Relaxed structures from a DFT study of an O vacancy holding one H in amorphous In-Ga oxide (In:Ga = 1:5)

They can include metastable forms and reference structures, such as a clean host or a free molecule. Learned potentials proposed many of the starting structures, and made any amorphous part.

A periodic cell (Ga60HIn12O107, charge +1), relaxed in r2SCAN:
180
Lattice="12.9408 0 0 0 12.9408 0 0 0 12.9408" pbc="T T T"
Ga 6.083 5.346 0.131
O 9.562 12.312 0.099
In 12.132 8.083 0.235
O 6.035 8.595 0.268
Ga 10.013 1.198 0.381
O 8.274 1.819 0.421
O 5.749 1.961 0.395
O 2.88 2.229 0.4
Ga 5.084 10.315 0.415
Ga 7.867 8.34 0.456
O 8.565 9.988 0.664
O 7.419 4.271 0.812
In 2.72 0.219 0.864
O 6.506 11.565 0.888
Ga 5.606 0.211 1.139
O 0.207 3.322 1.098
O 1.036 8.307 1.098
O 11.63 0.588 1.23
Ga 9.278 4.197 1.212
O 12.477 6.034 1.165
O 10.498 2.83 1.303
O 11.775 10.821 1.406
Ga 1.969 3.374 1.52
Ga 2.2 6.863 1.543
O 10.508 8.179 1.518
O 1.346 11.821 1.47
O 2.794 5.046 1.619
Ga 6.986 2.569 1.76
O 5.415 6.019 1.769
O 8.002 7.143 1.846
In 2.161 9.941 1.789
H 9.908 5.454 1.942
Ga 12.079 2.196 2.146
In 9.938 10.148 2.199
O 4.364 10.496 2.184
Ga 12.662 12.349 2.264
O 4.2 0.233 2.401
O 6.876 0.829 2.537
Ga 4.327 4.828 2.72
O 3.16 8.056 2.682
O 0.622 1.131 2.786
O 5.277 3.241 2.938
Ga 6.545 6.944 2.929
O 8.348 3.209 2.977
Ga 12.429 5.999 2.988
Ga 9.613 7.325 2.956
O 2.132 3.198 3.371
O 1.278 6.495 3.393
O 9.645 11.869 3.399
Ga 4.407 9.159 3.515
Ga 7.928 12.655 3.54
O 1.276 9.707 3.75
Ga 4.877 11.997 3.717
O 6.075 8.49 3.774
O 9.154 8.968 3.79
O 11.234 2.216 3.92
O 11.334 7.164 3.904
O 6.686 11.386 3.962
O 12.71 4.545 4.128
O 12.38 11.842 4.065
Ga 9.443 2.279 4.225
O 8.74 6.189 4.248
Ga 1.587 1.601 4.311
O 3.536 5.255 4.346
Ga 1.71 4.78 4.382
O 6.103 5.844 4.392
Ga 1.818 8.044 4.39
Ga 4.78 2.253 4.465
In 7.485 4.357 4.539
O 4.073 10.603 4.653
Ga 1.015 11.214 4.839
O 8.519 0.852 4.931
In 7.494 9.684 4.917
O 2.027 12.803 4.921
O 4.86 0.464 4.99
Ga 10.745 11.496 4.978
Ga 12.104 3.183 5.257
O 3.48 8.227 5.279
Ga 11.775 8.172 5.392
O 3.186 2.234 5.521
O 6.187 2.958 5.486
O 9.159 3.592 5.476
In 4.572 6.497 5.618
O 0.682 2.317 5.787
O 0.531 7.539 5.835
O 11.594 9.963 5.788
Ga 8.907 6.84 5.926
O 9.03 10.866 5.928
Ga 3.322 0.357 6.204
O 1.583 4.862 6.282
O 7.533 7.979 6.323
O 1.725 10.46 6.324
Ga 3.7 10.004 6.372
O 10.683 12.817 6.389
Ga 8.742 12.619 6.525
O 10.407 7.733 6.656
O 6.91 12.878 6.673
Ga 6.771 1.792 6.751
O 5.863 9.951 6.837
O 11.339 3.386 6.891
Ga 2.048 3.057 7.06
O 3.955 11.811 7.136
Ga 0.696 6.203 7.195
Ga 9.514 3.738 7.335
O 9.097 5.594 7.297
Ga 5.727 11.736 7.503
O 4.456 6.484 7.629
In 10.387 9.711 7.612
O 8.086 2.646 7.796
O 2.593 1.153 7.882
Ga 6.987 8.853 7.865
O 3.163 9.107 7.941
O 3.691 3.521 7.95
Ga 1.505 9.942 8.04
O 5.745 1.814 8.282
O 12.055 6.093 8.297
Ga 10.856 12.822 8.256
Ga 10.248 6.558 8.425
O 8.407 9.885 8.423
O 8.979 12.776 8.453
Ga 12.054 3.058 8.615
O 0.921 3.402 8.608
O 12.902 9.161 8.606
Ga 4.528 4.927 8.671
O 1.61 6.802 8.678
Ga 3.337 7.472 8.886
O 11.129 11.153 8.93
O 11.839 1.192 9.004
Ga 4.094 1.922 9.083
O 6.349 4.691 9.073
O 10.395 3.723 9.153
O 6.251 11.632 9.227
Ga 6.918 2.892 9.33
O 6.563 7.798 9.326
O 1.404 11.361 9.267
Ga 2.158 0.057 9.431
O 10.466 8.241 9.398
Ga 8.067 11.482 9.428
In 12.849 7.415 9.808
O 3.953 0.148 9.882
O 9.036 5.983 9.874
Ga 7.183 6.112 9.912
O 3.843 5.903 10.048
In 12.665 10.547 10.29
Ga 1.424 3.099 10.448
O 3.63 8.467 10.447
O 3.278 2.859 10.525
O 1.194 1.143 10.601
O 8.143 2.848 10.716
O 5.709 2.271 10.795
Ga 9.939 3.154 10.842
Ga 12.258 1.1 10.885
O 12.452 3.13 10.893
Ga 9.68 9.156 10.858
Ga 5.277 12.21 10.887
O 8.581 10.622 10.971
In 5.579 8.414 11.136
O 0.712 8.753 11.281
O 7.079 12.824 11.425
O 10.537 1.551 11.549
Ga 9.889 6.238 11.487
O 11.741 6.597 11.501
O 5.538 10.474 11.501
O 12.277 12.244 11.498
O 1.511 4.632 11.611
O 6.547 6.408 11.635
Ga 3.169 5.431 11.694
O 11.198 9.744 11.805
Ga 7.167 1.695 11.878
O 8.981 7.785 11.947
Ga 2.461 8.604 11.882
Ga 4.352 2.624 12.105
O 10.083 4.546 12.219
O 4.567 4.458 12.477
In 12.467 4.608 12.511
Ga 7.927 11.494 12.593
O 4.367 12.701 12.609
O 2.868 6.958 12.687
Ga 11.164 11.466 12.727
O 3.199 9.912 12.897

A periodic cell (Ga60HIn12O107, charge +1), relaxed in HSE06:
180
Lattice="12.9408 0 0 0 12.9408 0 0 0 12.9408" pbc="T T T"
Ga 6.085 5.344 0.133
O 9.574 12.311 0.077
In 12.14 8.06 0.234
O 6.048 8.606 0.234
Ga 10.019 1.196 0.372
O 8.278 1.812 0.414
O 5.749 1.944 0.409
O 2.886 2.213 0.426
Ga 5.073 10.319 0.395
Ga 7.871 8.344 0.45
O 8.589 9.984 0.653
O 7.42 4.257 0.798
In 2.755 0.205 0.884
O 6.516 11.541 0.87
Ga 5.63 0.188 1.142
O 0.205 3.321 1.111
O 1.029 8.301 1.11
O 11.623 0.593 1.243
Ga 9.278 4.199 1.179
O 12.467 6.021 1.163
O 10.485 2.828 1.301
O 11.776 10.838 1.399
Ga 1.966 3.364 1.533
Ga 2.205 6.864 1.545
O 10.531 8.178 1.522
O 1.366 11.835 1.494
O 2.788 5.039 1.632
Ga 7.003 2.551 1.754
O 5.437 5.999 1.788
O 8.001 7.157 1.845
In 2.159 9.938 1.776
H 9.897 5.456 1.921
Ga 12.065 2.2 2.15
In 9.955 10.141 2.184
O 4.353 10.48 2.162
Ga 12.666 12.356 2.268
O 4.232 0.208 2.405
O 6.909 0.808 2.518
Ga 4.323 4.823 2.723
O 3.161 8.052 2.683
O 0.592 1.138 2.815
Ga 6.559 6.939 2.946
O 5.266 3.241 2.966
O 8.324 3.211 2.99
Ga 12.432 6.004 2.987
Ga 9.612 7.33 2.952
O 2.123 3.195 3.383
O 1.278 6.498 3.394
O 9.65 11.841 3.397
Ga 4.414 9.163 3.495
Ga 7.947 12.645 3.54
O 1.305 9.717 3.745
Ga 4.889 12.005 3.742
O 6.08 8.497 3.759
O 9.157 8.975 3.769
O 11.213 2.256 3.92
O 11.327 7.157 3.905
O 6.693 11.392 3.973
O 12.714 4.56 4.134
O 12.389 11.822 4.064
Ga 9.428 2.296 4.234
O 8.723 6.199 4.243
Ga 1.568 1.606 4.327
O 3.534 5.254 4.347
Ga 1.707 4.783 4.384
O 6.107 5.859 4.423
Ga 1.825 8.051 4.38
Ga 4.769 2.268 4.494
In 7.459 4.352 4.539
O 4.086 10.596 4.646
Ga 1.031 11.216 4.833
O 8.541 0.841 4.919
In 7.509 9.681 4.891
O 2.018 12.815 4.935
O 4.842 0.477 4.998
Ga 10.748 11.491 4.974
Ga 12.101 3.199 5.255
O 3.481 8.222 5.276
Ga 11.766 8.166 5.392
O 3.174 2.241 5.539
O 6.18 2.96 5.508
O 9.121 3.598 5.487
In 4.552 6.494 5.617
O 0.672 2.332 5.795
O 0.525 7.544 5.823
O 11.564 9.951 5.786
Ga 8.898 6.84 5.921
O 9.013 10.87 5.918
Ga 3.312 0.362 6.214
O 1.576 4.87 6.284
O 7.543 8.003 6.312
O 1.731 10.463 6.323
Ga 3.71 10.005 6.37
O 10.681 12.802 6.382
Ga 8.737 12.619 6.515
O 10.396 7.735 6.651
O 6.909 12.904 6.685
Ga 6.763 1.812 6.786
O 11.321 3.387 6.881
O 5.848 9.954 6.852
Ga 2.045 3.068 7.066
O 3.963 11.815 7.126
Ga 0.694 6.219 7.188
Ga 9.504 3.751 7.339
O 9.102 5.607 7.298
Ga 5.731 11.741 7.501
O 4.449 6.475 7.622
In 10.358 9.716 7.597
O 8.078 2.666 7.816
O 2.602 1.148 7.896
Ga 6.98 8.857 7.855
O 3.166 9.104 7.936
O 3.675 3.526 7.972
Ga 1.518 9.95 8.041
Ga 10.859 12.808 8.242
O 5.739 1.844 8.311
O 12.056 6.123 8.291
Ga 10.252 6.58 8.418
O 8.395 9.891 8.408
O 8.988 12.759 8.44
Ga 12.045 3.038 8.593
O 0.907 3.387 8.609
O 12.929 9.162 8.623
Ga 4.529 4.929 8.674
O 1.607 6.807 8.67
Ga 3.333 7.466 8.879
O 11.143 11.139 8.9
O 11.823 1.185 8.999
Ga 4.082 1.926 9.095
O 6.347 4.706 9.087
O 10.404 3.718 9.151
O 6.26 11.656 9.222
O 6.57 7.805 9.324
O 1.41 11.362 9.27
Ga 2.164 0.053 9.439
Ga 6.915 2.913 9.353
O 10.453 8.257 9.387
Ga 8.068 11.477 9.418
In 12.86 7.42 9.805
O 3.954 0.154 9.901
O 9.041 5.995 9.871
Ga 7.19 6.124 9.917
O 3.823 5.89 10.042
In 12.666 10.544 10.277
Ga 1.417 3.091 10.448
O 3.637 8.44 10.446
O 3.271 2.844 10.545
O 1.186 1.14 10.587
O 8.155 2.832 10.716
O 5.716 2.297 10.823
Ga 9.947 3.15 10.836
Ga 12.257 1.096 10.875
O 12.457 3.122 10.911
Ga 9.689 9.156 10.864
Ga 5.28 12.207 10.888
O 8.58 10.617 10.96
In 5.582 8.418 11.122
O 0.715 8.744 11.278
O 7.07 12.822 11.437
O 10.546 1.554 11.548
Ga 9.904 6.241 11.475
O 11.751 6.603 11.495
O 5.51 10.466 11.477
O 12.275 12.237 11.479
O 1.51 4.621 11.612
O 6.541 6.404 11.634
Ga 3.162 5.426 11.691
O 11.209 9.745 11.797
Ga 7.168 1.691 11.88
O 8.992 7.782 11.947
Ga 2.462 8.593 11.871
Ga 4.353 2.632 12.124
O 10.09 4.548 12.205
O 4.56 4.465 12.488
In 12.481 4.596 12.515
Ga 7.941 11.491 12.587
O 4.375 12.663 12.63
O 2.847 6.947 12.685
Ga 11.173 11.462 12.716
O 3.186 9.897 12.89

A periodic cell (Ga60HIn12O107, net moment 1 μB), relaxed in r2SCAN:
180
Lattice="12.9408 0 0 0 12.9408 0 0 0 12.9408" pbc="T T T"
O 9.608 12.332 0.171
Ga 10.121 1.23 0.297
O 8.517 2.125 0.286
In 12.248 7.878 0.278
O 5.834 1.851 0.374
O 3.017 2.136 0.391
Ga 7.938 8.361 0.417
O 6.024 8.576 0.414
Ga 4.91 10.457 0.393
O 7.311 4.22 0.635
O 8.797 9.935 0.615
O 10.862 3.114 0.934
Ga 9.217 4.099 0.886
O 6.608 11.317 0.99
Ga 5.903 0.068 1.171
O 0.523 3.271 1.233
O 11.594 0.694 1.324
O 12.558 5.955 1.258
O 1.164 8.17 1.301
In 3.021 0.303 1.356
O 5.329 6.011 1.428
O 11.909 10.869 1.431
Ga 2.574 6.903 1.515
H 9.664 5.48 1.574
O 10.631 8.061 1.607
In 1.998 10.044 1.637
Ga 6.937 2.638 1.739
Ga 2.28 3.293 1.652
O 1.427 12.028 1.701
O 2.825 5.055 1.925
O 7.818 7.305 1.877
Ga 12.133 2.337 2.148
O 4.055 10.504 2.095
Ga 5.922 7.564 2.213
In 10.124 10.042 2.225
O 7.314 0.784 2.272
Ga 12.647 12.461 2.359
O 3.864 7.806 2.509
O 4.682 0.206 2.591
O 8.374 3.271 2.834
Ga 4.553 5.061 2.835
O 5.528 3.413 2.896
Ga 9.443 7.234 2.885
O 0.386 1.201 3.073
Ga 12.696 6.077 3.064
O 2.84 2.321 3.167
O 9.806 11.781 3.408
Ga 8.152 12.639 3.467
Ga 4.25 9.399 3.565
O 1.487 6.723 3.715
O 5.996 8.72 3.718
O 1.583 9.759 3.749
O 11.123 2.598 3.781
O 9.285 8.905 3.785
O 0.205 4.471 3.968
O 5.836 6.023 3.978
O 8.77 6.028 4.127
O 11.368 6.94 4.06
O 6.862 11.496 4.081
O 12.464 11.75 4.104
Ga 5.169 12.292 4.141
Ga 9.357 2.399 4.159
In 7.232 4.483 4.244
Ga 1.569 1.61 4.418
Ga 4.399 2.74 4.473
O 3.635 4.632 4.455
Ga 1.891 5.074 4.602
Ga 1.757 8.254 4.819
In 7.62 9.603 4.834
O 4.195 10.857 4.761
Ga 1.157 11.269 4.818
O 8.587 0.886 4.87
Ga 10.813 11.452 5.025
O 2.083 12.857 5.051
O 4.92 0.847 5.243
Ga 12.104 3.355 5.173
O 3.584 8.409 5.237
O 8.957 3.704 5.392
Ga 9.967 5.433 5.353
O 6 3.233 5.48
Ga 11.629 8.124 5.479
In 5.28 7.154 5.599
O 3.021 2.313 5.756
O 0.594 2.422 5.806
O 11.593 9.93 5.812
O 0.452 7.66 6.048
O 9.026 10.853 5.952
O 7.102 8.008 6.239
O 1.737 10.367 6.296
Ga 3.305 0.514 6.381
O 1.533 4.972 6.422
O 10.686 12.789 6.378
Ga 6.439 1.775 6.508
Ga 3.799 10.145 6.476
Ga 8.718 12.651 6.492
O 6.893 12.88 6.653
O 11.152 3.082 6.755
O 10.335 7.788 6.761
Ga 1.964 3.161 7.129
O 9.358 5.417 7.132
O 5.7 10.094 7.093
Ga 0.646 6.275 7.348
O 3.932 11.946 7.26
Ga 9.383 3.56 7.362
O 4.437 6.548 7.433
O 7.911 2.511 7.621
In 10.316 9.698 7.62
Ga 5.71 11.897 7.673
Ga 6.879 8.876 7.85
O 3.146 9.101 7.921
O 3.595 3.562 8.031
O 2.539 1.152 8.062
Ga 1.499 9.916 8.059
O 5.577 1.728 8.187
Ga 10.86 12.758 8.236
Ga 10.199 6.625 8.259
Ga 11.983 2.883 8.417
Ga 4.571 4.989 8.443
O 12.012 6.082 8.352
O 8.337 9.837 8.436
O 8.994 12.743 8.427
O 0.785 3.39 8.627
O 0.009 9.127 8.721
O 1.601 6.829 8.805
Ga 3.367 7.459 8.825
O 6.354 4.639 8.943
O 11.104 11.1 8.946
O 11.9 1.084 8.972
Ga 4.007 1.954 9.137
O 10.37 3.535 9.072
Ga 6.835 2.774 9.186
O 6.459 7.798 9.29
O 1.408 11.322 9.306
Ga 8.122 11.442 9.415
O 6.335 11.832 9.361
O 10.513 8.23 9.488
Ga 2.175 0.004 9.562
O 8.975 6.041 9.677
Ga 7.123 6.11 9.775
O 3.922 5.897 9.918
In 12.756 7.354 9.905
O 3.948 0.149 10.091
In 12.648 10.508 10.322
O 3.636 8.454 10.402
O 8.116 2.653 10.509
Ga 1.316 3.079 10.476
O 1.17 1.119 10.633
O 3.183 2.862 10.554
O 5.682 2.231 10.76
Ga 9.897 3.035 10.759
Ga 12.261 1.047 10.882
Ga 9.716 9.155 10.906
O 8.625 10.648 10.99
Ga 5.319 12.197 11.001
O 12.414 3.024 11.069
In 5.547 8.348 11.184
Ga 9.833 6.207 11.321
O 10.479 1.396 11.41
O 0.642 8.601 11.442
O 1.422 4.686 11.522
Ga 3.128 5.356 11.497
O 6.508 6.399 11.514
O 5.552 10.403 11.524
O 12.294 12.202 11.535
O 11.675 6.48 11.582
O 7.046 12.833 11.703
Ga 2.455 8.508 11.805
Ga 7.207 1.745 11.877
O 8.938 7.75 11.885
O 11.222 9.729 11.86
O 9.817 4.495 11.959
Ga 4.34 2.564 12.061
O 4.475 4.394 12.363
O 2.953 6.878 12.597
In 12.451 4.415 12.697
Ga 8.006 11.443 12.669
O 3.052 9.906 12.763
Ga 11.177 11.425 12.759
Ga 6.02 5.257 12.87
O 4.446 12.421 12.883

A periodic cell (Ga60HIn12O107, net moment 1 μB), relaxed in HSE06:
180
Lattice="12.9408 0 0 0 12.9408 0 0 0 12.9408" pbc="T T T"
O 9.617 12.337 0.138
Ga 10.138 1.227 0.28
O 8.543 2.129 0.289
In 12.269 7.838 0.285
O 5.838 1.837 0.388
O 3.035 2.129 0.415
Ga 7.956 8.367 0.401
O 6.037 8.578 0.394
Ga 4.902 10.463 0.382
O 7.292 4.186 0.61
O 8.806 9.943 0.602
Ga 9.206 4.071 0.841
O 10.888 3.126 0.914
O 6.609 11.313 0.966
Ga 5.908 0.058 1.174
In 3.029 0.282 1.331
O 11.585 0.697 1.335
O 0.541 3.26 1.264
O 12.575 5.937 1.264
O 1.169 8.167 1.323
O 11.895 10.883 1.415
H 9.639 5.45 1.544
O 5.368 6 1.463
Ga 2.576 6.896 1.528
O 10.64 8.057 1.586
In 2.008 10.037 1.648
Ga 2.299 3.285 1.677
O 1.437 12.021 1.698
Ga 6.911 2.64 1.76
O 2.843 5.051 1.932
O 7.827 7.317 1.857
O 4.059 10.476 2.09
Ga 12.129 2.333 2.152
Ga 5.924 7.595 2.168
In 10.132 10.034 2.203
O 7.316 0.777 2.267
Ga 12.652 12.457 2.353
O 3.873 7.794 2.51
O 4.673 0.175 2.579
O 8.339 3.265 2.854
O 5.509 3.412 2.908
Ga 4.558 5.071 2.866
Ga 9.441 7.24 2.874
O 0.365 1.192 3.091
Ga 12.699 6.081 3.07
O 2.833 2.314 3.192
O 9.797 11.757 3.4
Ga 8.154 12.635 3.463
Ga 4.263 9.387 3.569
O 1.492 6.715 3.727
O 6.008 8.716 3.686
O 11.108 2.614 3.775
O 9.274 8.913 3.752
O 1.601 9.756 3.76
O 0.194 4.485 3.986
O 5.829 5.993 4.044
O 11.385 6.974 4.04
O 8.783 6.022 4.107
O 6.86 11.502 4.084
O 12.472 11.727 4.091
Ga 5.161 12.291 4.144
Ga 9.346 2.408 4.163
In 7.23 4.479 4.258
Ga 1.56 1.6 4.423
Ga 4.388 2.736 4.487
O 3.616 4.62 4.462
Ga 1.88 5.069 4.618
Ga 1.771 8.245 4.818
In 7.618 9.6 4.801
O 4.207 10.842 4.763
Ga 1.158 11.26 4.827
O 8.606 0.876 4.857
Ga 10.815 11.449 5.004
O 2.064 12.854 5.069
O 4.895 0.839 5.239
Ga 12.101 3.349 5.166
O 3.595 8.4 5.239
O 8.949 3.711 5.398
Ga 9.956 5.439 5.356
O 6.001 3.213 5.475
Ga 11.638 8.121 5.478
In 5.272 7.146 5.625
O 3.015 2.313 5.775
O 0.596 2.435 5.799
O 11.57 9.925 5.796
O 9.006 10.847 5.938
O 0.459 7.665 6.045
O 7.072 8.044 6.228
O 1.741 10.37 6.31
Ga 3.297 0.514 6.383
O 1.524 4.981 6.435
O 10.679 12.777 6.354
Ga 6.445 1.798 6.542
Ga 3.802 10.151 6.483
Ga 8.71 12.641 6.472
O 11.152 3.095 6.748
O 6.89 12.907 6.659
O 10.34 7.793 6.754
Ga 1.967 3.174 7.133
O 9.363 5.426 7.136
O 5.686 10.108 7.121
O 3.935 11.952 7.257
Ga 9.387 3.574 7.367
Ga 0.644 6.29 7.355
O 4.44 6.548 7.455
O 7.905 2.547 7.638
In 10.279 9.707 7.582
Ga 5.709 11.909 7.673
Ga 6.867 8.89 7.85
O 3.153 9.101 7.928
O 3.591 3.57 8.046
O 2.553 1.145 8.074
Ga 1.517 9.926 8.075
O 5.581 1.754 8.212
Ga 10.863 12.754 8.205
Ga 10.204 6.642 8.258
Ga 11.985 2.873 8.401
O 12.014 6.108 8.358
O 8.328 9.845 8.423
O 9.001 12.73 8.401
Ga 4.566 4.992 8.467
O 0.783 3.374 8.627
O 1.593 6.837 8.811
Ga 3.356 7.458 8.835
O 0.045 9.131 8.758
O 11.118 11.091 8.885
O 11.891 1.079 8.956
O 6.347 4.655 8.97
Ga 3.999 1.957 9.139
O 10.38 3.528 9.066
Ga 6.833 2.794 9.211
O 6.466 7.812 9.295
O 1.413 11.329 9.316
Ga 8.122 11.447 9.402
O 6.343 11.851 9.356
O 10.506 8.243 9.468
Ga 2.188 0.004 9.571
O 8.974 6.057 9.677
Ga 7.127 6.127 9.787
O 3.897 5.893 9.928
In 12.752 7.365 9.915
O 3.957 0.152 10.1
In 12.627 10.53 10.294
O 3.628 8.437 10.419
O 8.125 2.618 10.507
Ga 1.321 3.076 10.475
O 1.172 1.119 10.623
O 3.186 2.849 10.565
Ga 9.894 3.033 10.747
O 5.694 2.26 10.79
Ga 12.267 1.052 10.865
Ga 9.717 9.16 10.888
O 8.616 10.648 10.974
Ga 5.328 12.197 10.999
O 12.432 3.02 11.081
In 5.541 8.356 11.174
Ga 9.838 6.208 11.317
O 10.496 1.408 11.402
O 1.429 4.668 11.54
Ga 3.122 5.36 11.515
O 6.49 6.407 11.518
O 0.633 8.563 11.475
O 5.532 10.4 11.512
O 12.292 12.209 11.515
O 11.669 6.484 11.581
O 7.041 12.841 11.709
Ga 2.445 8.5 11.819
O 11.222 9.756 11.813
Ga 7.21 1.752 11.895
O 9.787 4.493 11.932
O 8.942 7.757 11.869
Ga 4.342 2.575 12.071
O 4.469 4.403 12.375
O 2.945 6.875 12.614
In 12.483 4.382 12.72
Ga 8.013 11.449 12.656
Ga 11.18 11.425 12.737
O 3.042 9.898 12.773
Ga 6.016 5.261 12.879
O 4.446 12.409 12.882

A periodic cell (Ga60HIn12O107, charge -1), relaxed in r2SCAN:
180
Lattice="12.9408 0 0 0 12.9408 0 0 0 12.9408" pbc="T T T"
Ga 6.053 5.296 0.119
In 11.976 7.952 0.215
O 9.529 12.352 0.25
Ga 10.036 1.22 0.414
O 8.302 1.892 0.41
O 5.772 2.017 0.415
O 2.854 2.236 0.423
Ga 7.81 8.405 0.404
O 5.934 8.586 0.389
Ga 5.073 10.274 0.455
O 8.541 10.039 0.679
O 7.438 4.306 0.839
In 2.689 0.236 0.885
O 6.446 11.594 0.892
Ga 5.59 0.26 1.115
O 0.175 3.322 1.087
Ga 9.337 4.221 1.141
O 0.909 8.293 1.059
O 11.687 0.638 1.205
O 12.463 5.988 1.192
O 11.712 10.844 1.346
O 1.326 11.808 1.435
O 10.438 2.78 1.473
Ga 1.936 3.401 1.504
Ga 2.098 6.866 1.475
O 2.753 5.074 1.598
O 10.461 8.242 1.586
O 5.361 6.01 1.732
In 2.075 9.904 1.719
Ga 7.023 2.6 1.771
O 7.97 7.216 1.84
H 9.877 5.426 2.016
Ga 12.097 2.198 2.181
In 9.901 10.195 2.222
O 4.304 10.52 2.197
Ga 12.63 12.331 2.193
O 4.196 0.243 2.386
O 6.884 0.845 2.521
O 3.095 8.067 2.626
Ga 4.285 4.838 2.712
O 0.673 1.133 2.768
Ga 6.465 7.002 2.842
O 5.231 3.252 2.934
O 8.304 3.213 3.041
Ga 12.389 5.976 3.003
Ga 9.563 7.364 2.987
O 2.109 3.241 3.367
O 1.245 6.484 3.382
O 9.64 11.907 3.432
Ga 4.34 9.171 3.504
Ga 7.92 12.682 3.55
O 1.272 9.716 3.734
Ga 4.886 11.996 3.687
O 5.997 8.48 3.819
O 9.11 9.011 3.814
O 11.334 7.193 3.876
O 6.692 11.391 3.95
O 11.262 2.178 3.974
O 12.37 11.858 4.008
Ga 9.461 2.306 4.217
O 12.685 4.549 4.171
Ga 1.61 1.612 4.301
O 3.526 5.309 4.342
O 6.114 5.865 4.323
O 8.806 6.202 4.32
Ga 1.8 8.033 4.347
Ga 1.699 4.807 4.388
Ga 4.806 2.273 4.466
In 7.527 4.423 4.56
O 4.099 10.619 4.669
Ga 0.981 11.224 4.812
O 8.509 0.891 4.941
O 2.034 12.798 4.915
O 4.877 0.473 4.965
In 7.473 9.691 4.972
Ga 10.752 11.493 4.984
O 3.454 8.253 5.244
Ga 12.117 3.167 5.297
Ga 11.81 8.211 5.332
O 3.201 2.235 5.5
O 6.21 2.988 5.49
O 9.205 3.622 5.488
In 4.624 6.562 5.57
O 0.709 2.308 5.79
O 0.555 7.555 5.809
O 11.676 10.008 5.756
Ga 9.027 6.848 6.002
O 9.049 10.864 5.972
Ga 3.349 0.345 6.182
O 1.577 4.863 6.286
O 1.702 10.497 6.319
O 10.716 12.853 6.34
O 7.621 7.967 6.353
Ga 3.622 10.043 6.352
Ga 8.764 12.629 6.498
O 10.514 7.765 6.592
Ga 6.809 1.804 6.736
O 6.926 12.889 6.667
O 11.365 3.343 6.938
O 6.05 9.973 6.859
Ga 2.066 3.059 7.052
O 4.011 11.799 7.119
Ga 0.699 6.225 7.186
Ga 9.551 3.737 7.343
O 9.166 5.605 7.393
Ga 5.781 11.722 7.521
O 4.436 6.464 7.575
In 10.576 9.598 7.683
O 8.11 2.662 7.794
O 2.617 1.12 7.859
O 3.72 3.494 7.929
Ga 7.126 8.837 7.907
O 3.158 9.129 7.925
Ga 1.459 9.9 8.018
Ga 10.899 12.83 8.196
O 5.78 1.806 8.273
O 12.096 6.043 8.31
O 9.023 12.825 8.399
O 12.82 9.139 8.521
O 0.971 3.366 8.609
Ga 4.553 4.921 8.635
O 1.64 6.894 8.621
O 8.546 9.813 8.641
Ga 12.089 3.078 8.682
Ga 10.276 6.343 8.709
Ga 3.403 7.477 8.875
O 11.187 11.178 8.886
O 11.831 1.198 9.002
Ga 4.116 1.887 9.045
O 6.365 4.694 9.058
O 10.425 3.799 9.18
O 6.523 7.698 9.21
O 1.387 11.337 9.226
O 6.336 11.648 9.246
Ga 6.927 2.907 9.326
Ga 2.18 0.012 9.41
O 10.489 8.133 9.423
Ga 8.158 11.562 9.43
O 3.991 0.085 9.811
In 12.89 7.413 9.808
O 3.756 5.837 9.989
Ga 7.214 6.105 9.959
O 9.046 5.929 10.112
In 12.66 10.533 10.303
O 3.829 8.437 10.425
O 3.292 2.745 10.508
Ga 1.457 3.02 10.45
O 1.192 1.055 10.599
O 8.17 2.851 10.694
Ga 9.495 9.199 10.707
O 5.73 2.294 10.793
O 12.487 3.077 10.825
Ga 12.238 1.055 10.879
Ga 9.955 3.189 10.868
Ga 5.298 12.242 10.908
O 8.87 10.976 10.993
In 5.825 8.472 11.127
O 0.859 8.864 11.108
O 11.965 6.483 11.453
O 8.043 8.369 11.481
O 5.564 10.523 11.549
O 12.185 12.205 11.495
O 7.047 12.887 11.484
O 10.546 1.561 11.571
O 6.398 6.328 11.605
O 1.573 4.504 11.654
Ga 3.177 5.412 11.68
O 11.112 9.65 11.739
Ga 9.852 6.366 11.845
Ga 2.571 8.632 11.767
Ga 7.18 1.755 11.889
Ga 4.335 2.551 12.109
O 10.208 4.445 12.276
O 4.528 4.402 12.484
In 12.503 4.604 12.454
O 4.334 12.91 12.542
O 2.772 6.959 12.615
Ga 11.005 11.369 12.643
Ga 7.914 11.553 12.61
O 3.193 9.93 12.876
